Relaxed structures: Al0.5Ga0.5P0.5625Sb0.4375/Ge on Cd0.625Mg0.375S(110)

Each layer is strained to the substrate's lattice, and an alloy is one quasirandom cell.

Bulk Al0.5Ga0.5P0.5625Sb0.4375, strained in its (110) plane (8 Al, 8 Ga, 9 P and 7 Sb atoms), relaxed in r2SCAN+rVV10:
32
Lattice="8.177 0 0 0 11.564 0 0 0 8.0974" pbc="T T T"
Al 3.9 11.525 0.862
Al 0.141 0.125 1.01
Sb 1.97 4.309 0.995
Sb 6.243 4.295 0.974
Al 4.111 5.771 1.018
Ga 0.023 6.06 0.994
P 1.953 10.158 0.991
Sb 6.171 10.154 0.999
Ga 6.323 2.738 3.041
P 0.066 1.361 3.088
Sb 4.061 1.397 3.064
P 0.054 7.328 3.086
Sb 4.061 7.31 3.101
Ga 1.923 8.839 3.053
Al 1.876 2.893 3.209
Ga 6.283 8.713 3.205
P 1.933 4.311 5.099
Sb 6.178 4.309 5.087
Ga 3.904 5.616 5.063
Ga 0.12 5.905 5.086
P 1.983 10.164 5.077
P 6.21 10.159 5.092
Ga 0.014 11.544 5.067
Al 4.089 11.386 5.171
Al 2 2.768 6.929
Ga 6.305 8.675 6.934
P 0.045 1.364 7.038
P 4.027 1.358 7.019
P 0.061 7.321 7.038
Sb 4.059 7.31 7.028
Al 6.151 2.59 7.067
Al 1.887 8.834 7.071

Bulk Ge, strained in its (110) plane (Ge), relaxed in r2SCAN+rVV10:
{"group": "Imma", "cell": {"a": 3.96, "b": 4.088, "c": 5.782}, "sites": [["Ge", "4e", 0, 0.25, 0.1232]]}

A superlattice of the two layers (16 Al, 16 Ga, 64 Ge, 18 P and 14 Sb atoms), relaxed in r2SCAN:
128
Lattice="8.177 0 0 0 11.564 0 0 0 32.0358" pbc="T T T"
Al 4.098 5.835 0.925
Al 3.903 11.466 0.949
Sb 6.211 4.308 1.03
Al 0.154 0.056 1.081
Sb 1.984 4.324 1.072
Ga 0.007 6.042 1.121
P 1.98 10.069 1.056
Sb 6.162 10.096 1.079
Ga 6.305 2.647 3.035
P 0.063 1.285 3.15
Sb 4.058 7.237 3.119
Ga 1.926 8.766 3.123
Sb 4.05 1.318 3.151
Al 1.878 2.818 3.244
P 0.059 7.264 3.206
Ga 6.281 8.628 3.276
P 1.935 4.238 5.136
Sb 6.186 4.232 5.09
Ga 3.91 5.538 5.079
P 1.981 10.108 5.132
P 6.205 10.098 5.146
Ga 0.01 11.486 5.137
Ga 0.125 5.833 5.161
Al 4.087 11.32 5.253
Al 2.005 2.706 6.975
Ga 6.302 8.607 6.98
P 0.043 1.312 7.093
P 4.028 1.303 7.084
Al 6.148 2.534 7.095
Sb 4.059 7.234 7.053
P 0.058 7.253 7.096
Al 1.888 8.761 7.105
Al 3.901 11.465 9.012
Al 0.14 0.058 9.144
Sb 1.97 4.247 9.136
Sb 6.235 4.234 9.104
Ga 0.019 5.992 9.132
P 1.956 10.099 9.101
Sb 6.169 10.094 9.134
Al 4.107 5.714 9.16
Ga 1.92 8.791 11.148
P 0.066 1.293 11.216
Sb 4.055 1.328 11.218
Ga 6.319 2.658 11.163
P 0.056 7.277 11.196
Sb 4.056 7.258 11.248
Al 1.874 2.825 11.347
Ga 6.285 8.656 11.337
P 1.926 4.241 13.233
Sb 6.192 4.238 13.198
Ga 3.914 5.522 13.186
Ga 0.111 5.842 13.166
P 1.977 10.098 13.164
P 6.212 10.086 13.233
Ga 0.005 11.496 13.208
Al 4.095 11.315 13.323
P 4.065 1.334 15.147
Al 2.026 2.768 15.141
P 0.028 7.214 15.132
Al 1.891 8.708 15.1
Ga 6.299 8.678 15.146
P 0.017 1.362 15.165
Sb 4.084 7.212 15.158
Al 6.135 2.637 15.276
Ge 4.08 0.019 17.14
Ge 2.043 4.321 17.086
Ge 6.149 4.307 17.121
Ge 0.008 5.792 17.093
Ge 2.026 10.173 17.091
Ge 6.161 10.173 17.09
Ge 0.016 0.05 17.171
Ge 4.097 5.698 17.282
Ge 0 1.545 19.134
Ge 4.098 1.543 19.098
Ge 2.036 2.962 19.129
Ge 0.001 7.306 19.07
Ge 4.095 7.297 19.146
Ge 2.049 8.732 19.097
Ge 6.135 8.739 19.098
Ge 6.151 2.973 19.17
Ge 0.004 0.039 21.088
Ge 4.09 0.053 21.071
Ge 2.049 4.42 21.108
Ge 6.133 4.424 21.139
Ge 0.003 5.844 21.079
Ge 4.09 5.852 21.133
Ge 2.049 10.181 21.098
Ge 6.134 10.185 21.093
Ge 0.003 1.513 23.074
Ge 4.088 1.516 23.063
Ge 2.043 2.946 23.079
Ge 6.136 2.942 23.097
Ge 0.003 7.311 23.074
Ge 4.087 7.312 23.103
Ge 2.046 8.737 23.101
Ge 6.133 8.733 23.083
Ge 0 0.063 25.071
Ge 4.088 0.059 25.054
Ge 2.041 4.413 25.057
Ge 6.136 4.416 25.067
Ge 0.001 5.844 25.065
Ge 4.088 5.836 25.065
Ge 2.041 10.197 25.095
Ge 6.136 10.199 25.062
Ge 4.09 1.536 27.026
Ge 2.041 2.954 27.037
Ge 6.133 2.966 27.047
Ge 4.091 7.301 27.036
Ge 6.131 8.731 27.042
Ge 8.173 1.531 27.054
Ge 8.171 7.297 27.072
Ge 2.044 8.718 27.085
Ge 0.001 0.056 29.031
Ge 4.085 0.082 29.006
Ge 2.049 4.434 29.005
Ge 6.122 4.422 29.036
Ge 4.076 5.868 29.026
Ge 6.126 10.22 29.005
Ge 0.006 5.84 29.076
Ge 2.049 10.225 29.052
Ge 6.146 2.825 30.908
Ge 2.027 2.877 30.893
Ge 6.135 8.667 30.905
Ge 4.058 1.452 31.042
Ge 4.071 7.313 31.016
Ge 2.028 8.759 31.049
Ge 0.026 1.449 31.052
Ge 0.008 7.316 31.069
